Relaxed structures from a DFT study of a Si dangling bond (backed by three O) near the interface of SiO2 on Si(001) (model 4)

They can include metastable forms and reference structures, such as a clean host or a free molecule. Learned potentials proposed many of the starting structures, and made any amorphous part.

A reaction's end (H7O109Si165, net moment 1 μB), relaxed in r2SCAN:
281
Lattice="11.5491 0 0 0 11.5491 0 0.6552 -0.0234 34.7783" pbc="T T T"
Si 10.5 0.015 0.222
O 7.768 7.348 0.253
Si 6.175 11.214 0.358
O 9.932 1.505 0.521
Si 6.213 7.726 0.539
Si 1.319 0.006 0.77
Si 1.334 3.956 0.79
O 6.248 1.204 0.89
Si 10.491 4.206 0.925
Si 1.497 7.696 1.049
O 5.552 6.348 1.082
Si 10.652 7.716 1.054
O 9.706 10.758 1.385
O 5.912 3.775 1.662
Si 1.874 1.954 2.015
Si 9.828 2.269 2.005
Si 6.006 9.553 2.019
Si 5.982 2.201 2.164
Si 1.995 5.727 2.226
Si 1.948 9.698 2.151
Si 5.855 5.301 2.291
Si 9.956 5.919 2.349
Si 9.887 9.451 2.361
Si 3.916 1.884 3.328
Si 4.008 9.601 3.348
Si 7.933 1.95 3.441
Si 0.09 1.924 3.528
Si 7.883 5.727 3.478
Si 7.848 9.511 3.512
Si 3.931 5.635 3.576
Si 0.208 9.633 3.729
Si 0.223 5.756 3.76
Si 3.985 7.672 4.789
Si 4.002 11.523 4.751
Si 7.894 11.524 4.784
Si 3.928 3.708 4.881
Si 7.912 3.819 4.876
Si 7.818 7.62 4.89
Si 0.16 0.045 4.962
Si 0.147 3.78 4.982
Si 0.203 7.695 5.043
Si 5.938 11.541 6.138
Si 5.92 3.789 6.176
Si 5.882 7.658 6.208
Si 2.133 11.538 6.238
Si 2.078 3.758 6.312
Si 9.77 3.811 6.305
Si 2.154 7.682 6.304
Si 9.751 7.661 6.266
Si 9.753 11.528 6.254
Si 5.917 9.61 7.538
Si 5.938 1.886 7.566
Si 9.758 1.883 7.64
Si 2.113 5.723 7.621
Si 5.901 5.718 7.554
Si 9.773 5.745 7.629
Si 2.118 9.62 7.632
Si 9.76 9.591 7.605
Si 2.108 1.863 7.668
Si 7.824 5.74 8.936
Si 7.825 9.586 8.937
Si 4.047 1.899 8.987
Si 7.831 1.894 8.978
Si 11.698 1.87 8.985
Si 4.027 5.718 8.98
Si 11.715 5.736 8.96
Si 4.044 9.613 8.986
Si 11.7 9.583 8.957
Si 7.841 3.839 10.321
Si 11.705 3.816 10.331
Si 11.713 7.649 10.323
Si 4.035 7.652 10.326
Si 7.834 7.656 10.304
Si 7.83 11.497 10.303
Si 11.677 11.498 10.334
Si 4.038 3.817 10.367
Si 4.039 11.537 10.351
Si 2.083 3.811 11.691
Si 5.965 3.841 11.734
Si 9.765 3.848 11.685
Si 2.098 7.628 11.676
Si 5.947 7.642 11.712
Si 9.767 7.651 11.664
Si 2.074 11.498 11.655
Si 5.96 11.53 11.716
Si 9.734 11.515 11.676
Si 2.05 1.867 13.012
Si 9.701 1.915 13.019
Si 2.097 9.565 12.997
Si 5.923 9.583 13.034
Si 9.765 9.577 13.01
Si 6.019 1.915 13.075
Si 2.097 5.719 13.086
Si 5.974 5.743 13.137
Si 9.773 5.759 13.088
Si 4.031 1.808 14.279
Si 11.619 1.891 14.327
Si 11.719 9.594 14.325
Si 11.704 5.771 14.448
Si 3.994 9.508 14.383
Si 7.847 9.613 14.367
Si 4.025 5.692 14.471
Si 7.897 5.778 14.546
Si 7.896 2.001 14.562
Si 3.978 3.658 15.682
Si 11.612 3.785 15.721
Si 4.054 11.455 15.663
Si 7.926 11.509 15.742
Si 11.698 11.518 15.666
Si 3.985 7.628 15.822
Si 11.702 7.748 15.774
Si 7.833 7.774 15.817
Si 8.002 3.942 16.078
Si 2.109 0.287 16.892
Si 2.018 3.365 16.862
Si 5.983 0.045 17.014
Si 9.777 8.141 17.086
Si 9.845 11.259 17.08
O 6.786 4 17.213
Si 5.912 7.604 17.174
Si 2.043 7.711 17.17
O 2.045 1.83 17.442
Si 5.432 3.113 17.425
Si 9.964 3.968 17.411
O 5.941 1.581 17.533
O 9.838 9.7 17.616
H 5.948 6.261 17.809
O 1.976 4.332 18.16
O 2.161 10.895 18.206
O 6.067 10.643 18.347
O 9.92 0.713 18.373
O 9.751 7.205 18.424
Si 1.86 5.882 18.593
O 4.625 3.315 18.822
Si 2.439 9.416 18.797
Si 5.59 9.176 18.875
Si 9.851 2.226 18.989
Si 10.36 5.792 18.969
O 4.002 9.249 19.189
O 0.394 6.008 19.287
O 3.123 6.109 19.564
O 8.444 2.377 19.786
O 11.043 2.485 20.076
O 1.628 9.442 20.204
O 6.331 8.811 20.28
H 10.164 9.61 20.316
Si 4.578 2.805 20.366
O 9.657 5.532 20.408
O 6.04 2.255 20.726
O 5.433 6.367 20.715
O 0.912 0.449 20.782
O 3.612 1.584 20.831
Si 3.965 5.719 20.871
Si 7.562 2.428 21.134
O 4.124 4.136 21.163
Si 6.33 7.569 21.326
Si 11.705 1.754 21.36
Si 1.38 10.553 21.367
O 7.833 7.062 21.535
Si 9.305 6.434 21.715
Si 10.35 9.254 21.725
O 7.716 3.836 21.929
O 10.367 7.635 21.907
O 3.118 6.35 22.077
O 8.015 1.278 22.186
O 1.012 2.831 22.233
O 2.742 10.931 22.167
Si 3.626 0.758 22.269
O 11.757 9.886 22.276
O 10.605 1.142 22.362
H 4.985 0.368 22.637
O 9.087 9.863 22.551
O 5.688 7.97 22.754
O 9.34 5.488 23.041
Si 9.275 1.389 23.214
Si 8.441 4.174 23.339
O 3.022 1.746 23.422
H 5.505 2.77 23.459
Si 1.916 2.918 23.597
Si 2.854 5.975 23.613
O 9.306 2.893 23.827
O 2.574 4.39 23.784
O 1.556 6.846 24.051
Si 8.74 10.253 24.076
O 9.171 0.252 24.348
Si 5.392 7.545 24.283
O 7.155 10.158 24.342
O 4.202 6.448 24.408
O 7.349 4.461 24.498
O 1.04 2.643 24.943
O 6.75 6.947 24.958
O 9.546 9.222 25.01
O 5.032 8.876 25.137
Si 0.916 7.062 25.509
Si 6.113 10.014 25.565
Si 7.24 5.577 25.652
O 11.167 6.107 25.735
O 11.966 8.582 25.825
O 5.196 2.43 25.948
O 5.307 11.38 25.857
H 5.458 3.304 26.262
Si 10.47 9.042 26.315
O 8.65 5.681 26.413
Si 0.931 2.311 26.518
O 2.104 6.571 26.493
Si 5.497 1.117 26.825
O 11.264 1.288 26.791
O 6.133 5.128 26.767
Si 10.058 6.253 26.918
O 6.987 9.558 26.872
O 2.285 1.589 27.014
O 10.396 10.402 27.142
O 9.898 7.835 27.244
O 7.008 1.062 27.392
O 0.713 3.631 27.427
Si 10.651 0.255 27.869
O 2.686 10.691 27.924
Si 2.596 6.594 28.021
O 4.524 1.014 28.137
Si 5.726 5.928 28.131
O 4.133 6.123 28.142
Si 2.935 0.728 28.204
O 10.581 5.464 28.23
O 6.563 7.31 28.224
O 4.863 9.25 28.23
Si 6.439 8.927 28.258
O 9.339 0.944 28.486
O 2.46 8.117 28.521
Si 11.919 4.638 28.643
Si 3.349 9.442 28.7
Si 7.815 1.351 28.751
O 1.635 5.628 28.883
O 7.635 2.92 29.113
O 11.624 11.45 29.104
O 6.186 5.091 29.418
O 7.223 9.538 29.53
O 2.29 1.1 29.662
O 7.242 0.54 30.021
O 11.654 3.895 30.041
Si 6.74 3.767 30.149
Si 0.938 0.458 30.342
O 3.429 9.759 30.265
O 5.447 2.962 30.715
H 7.083 6.863 30.749
Si 7.301 10.638 30.728
O 11.594 1.54 31.134
O 7.656 4.23 31.401
O 1.317 10.805 31.366
Si 11.652 3.121 31.455
O 6.89 7.47 31.469
Si 2.538 9.769 31.595
O 8.672 10.583 31.603
O 6.031 10.514 31.717
O 2.01 8.286 32
Si 5.004 2.605 32.239
O 4.356 7.104 32.22
O 4.518 1.08 32.32
O 1.435 3.301 32.333
O 10.43 3.635 32.369
Si 5.909 7.011 32.663
O 3.585 10.232 32.732
Si 4.933 11.117 32.734
O 3.901 3.645 32.772
O 2.196 5.721 32.788
Si 2.869 7.189 32.845
Si 7.178 4.206 32.963
Si 9.213 10.313 33.109
O 6.307 2.857 33.182
Si 2.448 4.169 33.233
O 6.242 5.507 33.166
O 9.538 8.73 33.151
O 10.051 6.115 33.269
O 10.599 11.078 33.53
Si 10.006 4.518 33.667
O 6.147 8.041 33.897
O 8.438 4.175 33.953
Si 9.779 7.473 34.135
O 8.086 10.8 34.176
O 5.477 11.108 34.247
H 2.74 0.061 34.295
O 2.928 7.666 34.381

A reaction's end (H7O109Si165, net moment 1 μB), relaxed in HSE06:
281
Lattice="11.5491 0 0 0 11.5491 0 0.6552 -0.0234 34.7783" pbc="T T T"
Si 10.497 0.008 0.252
O 7.78 7.351 0.288
Si 6.166 11.206 0.374
O 9.936 1.494 0.56
Si 6.226 7.715 0.574
Si 1.323 3.95 0.812
Si 1.313 11.543 0.808
O 6.226 1.187 0.922
Si 10.485 4.197 0.949
O 5.57 6.338 1.115
Si 1.484 7.695 1.089
Si 10.646 7.705 1.103
O 9.71 10.74 1.407
O 5.912 3.765 1.699
Si 1.869 1.95 2.036
Si 9.83 2.262 2.036
Si 6 9.547 2.041
Si 5.974 2.191 2.191
Si 1.986 5.718 2.246
Si 1.936 9.693 2.194
Si 5.856 5.288 2.321
Si 9.949 5.902 2.378
Si 9.883 9.447 2.395
Si 3.908 1.88 3.349
Si 4.004 9.595 3.37
Si 7.93 1.942 3.462
Si 7.879 5.716 3.507
Si 7.84 9.509 3.535
Si 0.091 1.919 3.551
Si 3.923 5.628 3.592
Si 0.219 5.746 3.78
Si 0.2 9.629 3.764
Si 3.979 7.665 4.803
Si 3.997 11.517 4.768
Si 7.89 11.519 4.804
Si 3.922 3.702 4.896
Si 7.908 3.809 4.898
Si 7.812 7.615 4.907
Si 0.156 0.044 4.986
Si 0.146 3.772 5.001
Si 0.197 7.684 5.062
Si 5.914 3.782 6.188
Si 5.875 7.651 6.22
Si 5.932 11.537 6.152
Si 2.075 3.751 6.327
Si 9.767 3.803 6.319
Si 2.15 7.675 6.316
Si 9.744 7.653 6.279
Si 2.131 11.532 6.253
Si 9.748 11.523 6.27
Si 5.912 9.603 7.545
Si 5.933 1.88 7.575
Si 2.11 5.716 7.628
Si 5.896 5.711 7.562
Si 9.768 5.738 7.637
Si 2.115 9.613 7.64
Si 9.756 9.583 7.613
Si 2.106 1.856 7.678
Si 9.753 1.876 7.651
Si 7.818 5.732 8.938
Si 7.82 9.578 8.939
Si 4.044 1.894 8.993
Si 7.826 1.887 8.982
Si 11.696 1.863 8.987
Si 4.023 5.71 8.984
Si 11.711 5.728 8.962
Si 4.04 9.605 8.991
Si 11.697 9.575 8.96
Si 7.838 3.833 10.319
Si 11.702 3.808 10.327
Si 4.03 7.644 10.326
Si 7.83 7.647 10.303
Si 11.71 7.64 10.321
Si 7.826 11.489 10.3
Si 11.675 11.491 10.331
Si 4.034 3.81 10.368
Si 4.035 11.531 10.351
Si 2.07 11.493 11.649
Si 2.077 3.802 11.687
Si 5.962 3.834 11.728
Si 9.764 3.841 11.677
Si 2.093 7.618 11.673
Si 5.944 7.631 11.707
Si 9.764 7.642 11.657
Si 5.957 11.522 11.709
Si 9.732 11.508 11.668
Si 2.045 1.86 13.005
Si 9.7 1.907 13.005
Si 2.092 9.559 12.984
Si 5.918 9.574 13.02
Si 9.765 9.569 12.996
Si 6.02 1.907 13.063
Si 2.092 5.708 13.079
Si 5.971 5.734 13.13
Si 9.774 5.75 13.076
Si 4.032 1.798 14.261
Si 11.614 1.884 14.315
Si 7.845 9.605 14.342
Si 11.715 9.59 14.31
Si 11.7 5.764 14.44
Si 3.989 9.499 14.363
Si 7.897 1.992 14.542
Si 4.02 5.677 14.456
Si 7.899 5.767 14.529
Si 4.051 11.446 15.639
Si 3.978 3.643 15.668
Si 11.602 3.776 15.71
Si 7.925 11.499 15.713
Si 11.69 11.512 15.652
Si 3.975 7.618 15.793
Si 11.704 7.746 15.757
Si 7.834 7.766 15.786
Si 8.004 3.929 16.056
Si 2.015 3.355 16.835
Si 2.106 0.281 16.864
Si 5.984 0.028 16.983
Si 5.908 7.586 17.125
Si 9.773 8.136 17.059
Si 9.833 11.249 17.063
O 6.783 3.981 17.181
Si 2.043 7.71 17.154
O 2.041 1.822 17.411
Si 5.437 3.092 17.411
Si 9.957 3.949 17.403
O 5.94 1.561 17.505
O 9.83 9.692 17.593
H 5.951 6.246 17.761
O 1.99 4.332 18.124
O 2.162 10.886 18.172
O 6.081 10.612 18.303
O 9.887 0.707 18.353
O 9.746 7.186 18.383
Si 1.859 5.875 18.565
O 4.66 3.293 18.821
Si 5.595 9.149 18.824
Si 2.449 9.418 18.778
Si 10.355 5.783 18.94
Si 9.828 2.209 18.986
O 4.013 9.242 19.146
O 0.389 5.993 19.243
O 3.11 6.106 19.546
O 8.419 2.375 19.777
O 11.014 2.451 20.079
O 6.344 8.745 20.211
O 1.66 9.462 20.193
H 10.158 9.632 20.317
Si 4.581 2.804 20.367
O 9.665 5.537 20.384
O 5.419 6.338 20.708
O 0.926 0.454 20.794
O 3.609 1.582 20.817
O 6.032 2.276 20.791
Si 3.942 5.712 20.855
Si 7.568 2.438 21.144
O 4.092 4.131 21.144
Si 6.328 7.538 21.294
Si 11.702 1.75 21.364
Si 1.398 10.556 21.366
O 7.828 7.033 21.513
H 6.344 10.753 21.465
Si 9.307 6.431 21.692
Si 10.358 9.26 21.719
O 7.735 3.843 21.933
O 10.355 7.642 21.88
H 5.898 11.163 21.901
O 3.094 6.352 22.053
O 8.045 1.3 22.189
O 0.994 2.845 22.228
O 2.748 10.94 22.185
Si 3.622 0.781 22.277
O 11.776 9.871 22.258
O 10.626 1.132 22.384
O 9.113 9.872 22.566
O 5.696 7.968 22.717
O 9.36 5.493 23.02
Si 9.294 1.401 23.222
Si 8.466 4.182 23.336
O 3.007 1.781 23.415
Si 1.896 2.945 23.591
Si 2.841 5.996 23.593
O 9.336 2.906 23.823
O 2.548 4.417 23.772
O 1.555 6.875 24.041
Si 8.766 10.264 24.089
Si 5.397 7.55 24.247
O 9.173 0.268 24.355
O 4.197 6.467 24.368
O 7.189 10.146 24.365
O 7.379 4.462 24.498
O 1.035 2.668 24.944
O 6.745 6.936 24.921
O 9.586 9.249 25.022
O 5.052 8.876 25.109
Si 0.926 7.079 25.505
Si 7.25 5.586 25.638
Si 6.131 10 25.568
O 11.174 6.131 25.729
O 11.991 8.597 25.838
O 5.23 2.412 25.896
O 5.33 11.367 25.855
H 5.47 3.288 26.209
Si 10.498 9.057 26.329
O 8.655 5.72 26.4
Si 0.924 2.319 26.513
O 2.114 6.57 26.476
Si 5.508 1.117 26.803
O 11.255 1.297 26.774
O 6.147 5.14 26.754
Si 10.066 6.272 26.912
O 6.981 9.539 26.885
O 2.269 1.584 27.008
O 10.422 10.408 27.164
O 9.923 7.85 27.251
O 7.006 1.072 27.399
O 0.707 3.626 27.436
Si 10.656 0.275 27.866
O 2.698 10.694 27.927
Si 2.603 6.591 28.002
O 4.519 1.035 28.101
Si 5.726 5.921 28.122
O 4.134 6.108 28.125
Si 2.938 0.732 28.19
O 10.582 5.469 28.215
O 6.551 7.305 28.242
O 4.867 9.255 28.247
Si 6.436 8.92 28.274
O 9.34 0.961 28.47
O 2.472 8.114 28.499
Si 11.917 4.647 28.638
Si 3.35 9.439 28.7
Si 7.819 1.35 28.752
O 1.635 5.635 28.863
O 7.631 2.91 29.136
O 11.63 11.495 29.104
O 6.173 5.072 29.401
O 7.222 9.526 29.546
O 2.311 1.102 29.655
O 7.271 0.522 30.019
O 11.656 3.924 30.045
Si 6.731 3.767 30.154
Si 0.956 0.479 30.339
O 3.411 9.738 30.266
O 5.44 2.976 30.738
Si 7.306 10.63 30.738
H 7.086 6.874 30.789
O 11.631 1.569 31.138
O 7.648 4.25 31.397
O 1.317 10.816 31.355
Si 11.672 3.15 31.457
O 6.878 7.483 31.498
Si 2.532 9.779 31.599
O 8.663 10.568 31.633
O 6.025 10.536 31.713
O 2.011 8.303 32.032
O 4.529 1.101 32.349
Si 5.01 2.623 32.264
O 1.454 3.34 32.329
O 4.356 7.126 32.273
O 10.455 3.656 32.379
Si 5.909 7.019 32.697
O 3.579 10.265 32.722
Si 4.936 11.133 32.739
O 3.91 3.654 32.817
O 2.212 5.739 32.834
Si 2.866 7.212 32.885
Si 7.187 4.22 32.961
Si 9.212 10.314 33.139
O 6.321 2.873 33.188
O 6.25 5.514 33.178
O 9.55 8.735 33.192
Si 2.456 4.184 33.258
O 10.073 6.125 33.304
O 10.594 11.083 33.559
Si 10.019 4.526 33.68
O 8.45 4.185 33.942
O 6.159 8.033 33.937
Si 9.79 7.477 34.171
O 8.086 10.8 34.205
O 5.481 11.097 34.249
H 2.744 0.014 34.339
O 2.901 7.694 34.418

A reaction's end (H7O109Si165, net moment 1 μB), relaxed in HSE06:
281
Lattice="11.5491 0 0 0 11.5491 0 0.6552 -0.0234 34.7783" pbc="T T T"
Si 10.497 0.007 0.251
O 7.781 7.35 0.288
Si 6.167 11.206 0.373
O 9.936 1.494 0.559
Si 6.226 7.715 0.573
Si 1.323 3.949 0.812
Si 1.313 11.542 0.807
O 6.226 1.187 0.921
Si 10.485 4.196 0.948
O 5.569 6.338 1.114
Si 1.484 7.695 1.089
Si 10.646 7.705 1.103
O 9.71 10.74 1.406
O 5.912 3.764 1.698
Si 1.869 1.949 2.036
Si 9.83 2.261 2.035
Si 6 9.547 2.04
Si 5.974 2.191 2.19
Si 1.986 5.717 2.246
Si 1.936 9.692 2.194
Si 5.855 5.288 2.32
Si 9.949 5.902 2.377
Si 9.883 9.447 2.395
Si 3.908 1.88 3.349
Si 4.003 9.595 3.37
Si 7.929 1.942 3.461
Si 7.879 5.716 3.506
Si 7.84 9.509 3.534
Si 0.09 1.918 3.55
Si 3.923 5.627 3.592
Si 0.218 5.746 3.779
Si 0.199 9.629 3.764
Si 3.978 7.665 4.803
Si 3.997 11.517 4.767
Si 7.889 11.519 4.803
Si 3.922 3.702 4.896
Si 7.907 3.809 4.897
Si 7.812 7.614 4.906
Si 0.155 0.043 4.986
Si 0.145 3.772 5.001
Si 0.196 7.684 5.062
Si 5.914 3.782 6.187
Si 5.875 7.651 6.219
Si 5.932 11.536 6.152
Si 2.074 3.75 6.326
Si 9.767 3.802 6.318
Si 2.15 7.675 6.315
Si 9.744 7.652 6.278
Si 2.131 11.532 6.252
Si 9.747 11.523 6.27
Si 5.911 9.603 7.545
Si 5.932 1.88 7.574
Si 2.109 5.716 7.628
Si 5.895 5.711 7.561
Si 9.767 5.738 7.636
Si 2.114 9.612 7.639
Si 9.755 9.583 7.612
Si 2.105 1.856 7.678
Si 9.752 1.876 7.651
Si 7.817 5.732 8.937
Si 7.819 9.578 8.939
Si 4.043 1.893 8.992
Si 7.825 1.887 8.982
Si 11.694 1.863 8.987
Si 4.022 5.71 8.983
Si 11.71 5.728 8.961
Si 4.039 9.605 8.99
Si 11.696 9.575 8.959
Si 7.836 3.833 10.319
Si 11.7 3.809 10.326
Si 4.029 7.644 10.325
Si 7.829 7.647 10.302
Si 11.709 7.64 10.321
Si 7.825 11.489 10.3
Si 11.673 11.49 10.33
Si 4.033 3.811 10.367
Si 4.034 11.531 10.35
Si 2.068 11.493 11.649
Si 2.076 3.802 11.685
Si 5.96 3.834 11.728
Si 9.762 3.842 11.676
Si 2.092 7.618 11.672
Si 5.942 7.631 11.706
Si 9.763 7.642 11.656
Si 5.956 11.522 11.709
Si 9.73 11.508 11.667
Si 2.043 1.86 13.004
Si 9.697 1.909 13.004
Si 2.091 9.558 12.983
Si 5.917 9.574 13.02
Si 9.763 9.569 12.994
Si 6.018 1.907 13.063
Si 2.09 5.708 13.078
Si 5.97 5.734 13.129
Si 9.771 5.75 13.076
Si 4.029 1.798 14.26
Si 11.611 1.886 14.313
Si 7.844 9.604 14.342
Si 11.714 9.59 14.308
Si 11.698 5.764 14.439
Si 3.988 9.499 14.363
Si 7.895 1.993 14.542
Si 4.019 5.677 14.456
Si 7.896 5.767 14.53
Si 4.049 11.446 15.638
Si 11.688 11.513 15.648
Si 3.976 3.642 15.666
Si 11.6 3.777 15.71
Si 7.925 11.499 15.711
Si 3.974 7.618 15.793
Si 11.701 7.747 15.755
Si 7.831 7.767 15.787
Si 7.999 3.929 16.058
Si 2.013 3.357 16.834
Si 2.103 0.283 16.863
Si 5.984 0.026 16.979
Si 5.905 7.584 17.128
Si 9.772 8.138 17.058
Si 9.833 11.25 17.061
O 6.779 3.98 17.184
Si 2.041 7.711 17.152
O 2.038 1.824 17.41
Si 5.433 3.088 17.409
Si 9.954 3.952 17.403
O 5.943 1.559 17.502
O 9.83 9.693 17.592
H 5.949 6.243 17.76
O 1.99 4.334 18.122
O 2.152 10.887 18.171
O 9.892 0.708 18.349
O 6.081 10.608 18.297
O 9.747 7.189 18.383
Si 1.858 5.877 18.565
O 4.647 3.279 18.816
Si 5.59 9.15 18.825
Si 2.443 9.421 18.776
Si 10.355 5.786 18.941
Si 9.836 2.21 18.985
O 4.008 9.25 19.142
O 0.389 5.994 19.244
O 3.111 6.109 19.544
O 8.434 2.369 19.789
O 11.03 2.456 20.068
O 6.329 8.746 20.217
O 1.657 9.461 20.193
H 10.161 9.644 20.318
Si 4.579 2.798 20.364
O 9.664 5.542 20.385
O 5.418 6.331 20.716
O 0.927 0.453 20.794
O 3.636 1.565 20.831
O 6.041 2.299 20.782
Si 3.939 5.708 20.854
Si 7.573 2.446 21.148
O 4.079 4.125 21.136
H 6.45 11.048 21.208
Si 6.323 7.537 21.297
Si 11.703 1.75 21.359
Si 1.4 10.556 21.366
O 7.825 7.038 21.515
Si 9.307 6.438 21.692
Si 10.359 9.268 21.719
O 7.748 3.851 21.934
O 10.354 7.649 21.876
O 3.091 6.346 22.053
O 8.027 1.308 22.206
O 0.995 2.838 22.23
O 2.752 10.937 22.178
Si 3.628 0.767 22.282
O 11.778 9.875 22.261
O 10.611 1.136 22.365
O 9.115 9.877 22.568
H 4.981 0.397 22.69
O 5.692 7.97 22.72
O 9.365 5.502 23.023
Si 9.292 1.406 23.223
Si 8.476 4.188 23.338
O 3.017 1.776 23.409
Si 1.905 2.934 23.589
Si 2.84 5.989 23.593
O 9.346 2.911 23.824
O 2.555 4.408 23.771
O 1.55 6.863 24.04
Si 8.764 10.269 24.09
Si 5.393 7.549 24.248
O 9.178 0.271 24.356
O 4.193 6.466 24.369
O 7.184 10.158 24.358
O 7.387 4.463 24.499
O 1.044 2.657 24.942
O 6.742 6.936 24.921
O 9.575 9.25 25.027
O 5.051 8.877 25.109
Si 0.923 7.075 25.502
Si 7.25 5.587 25.639
Si 6.13 10.003 25.566
O 11.171 6.128 25.732
O 11.986 8.594 25.828
O 5.23 2.412 25.9
O 5.326 11.367 25.857
H 5.47 3.288 26.213
Si 10.497 9.057 26.327
O 8.651 5.725 26.406
Si 0.928 2.318 26.513
O 2.111 6.571 26.475
Si 5.507 1.117 26.806
O 11.257 1.3 26.776
O 6.145 5.139 26.752
Si 10.066 6.272 26.915
O 6.982 9.539 26.88
O 2.271 1.586 27.014
O 10.43 10.409 27.162
O 9.926 7.851 27.253
O 7.006 1.07 27.399
O 0.71 3.63 27.43
Si 10.659 0.275 27.866
O 2.698 10.695 27.93
Si 2.602 6.592 28.001
O 4.521 1.035 28.106
Si 5.725 5.921 28.12
O 4.133 6.108 28.123
Si 2.94 0.733 28.195
O 10.581 5.467 28.218
O 6.55 7.305 28.239
O 4.868 9.258 28.245
Si 6.437 8.921 28.27
O 9.341 0.957 28.469
O 2.473 8.115 28.497
Si 11.919 4.646 28.636
Si 3.351 9.439 28.7
Si 7.819 1.349 28.752
O 1.634 5.636 28.862
O 7.631 2.909 29.134
O 11.631 11.495 29.105
O 6.175 5.072 29.399
O 7.223 9.527 29.543
O 2.313 1.101 29.66
O 7.272 0.522 30.019
O 11.66 3.917 30.041
Si 6.732 3.767 30.152
Si 0.956 0.478 30.341
O 3.413 9.735 30.267
O 5.44 2.977 30.736
Si 7.307 10.629 30.737
H 7.088 6.872 30.788
O 11.631 1.567 31.141
O 7.649 4.25 31.395
O 1.317 10.813 31.355
Si 11.675 3.149 31.456
O 6.876 7.482 31.495
Si 2.533 9.777 31.599
O 8.664 10.567 31.632
O 6.026 10.534 31.711
O 2.012 8.301 32.032
O 4.531 1.099 32.347
Si 5.011 2.622 32.263
O 1.456 3.339 32.327
O 4.357 7.124 32.274
O 10.457 3.658 32.377
Si 5.91 7.018 32.696
O 3.58 10.265 32.722
Si 4.937 11.132 32.737
O 3.912 3.652 32.818
O 2.213 5.737 32.834
Si 2.867 7.21 32.886
Si 7.189 4.219 32.959
Si 9.212 10.313 33.138
O 6.323 2.872 33.186
O 6.253 5.513 33.177
O 9.55 8.734 33.192
Si 2.457 4.182 33.258
O 10.073 6.125 33.303
O 10.594 11.082 33.558
Si 10.021 4.526 33.678
O 8.453 4.183 33.94
O 6.16 8.033 33.936
Si 9.79 7.477 34.171
O 8.087 10.8 34.204
O 5.482 11.097 34.247
H 2.744 0.013 34.339
O 2.902 7.693 34.419
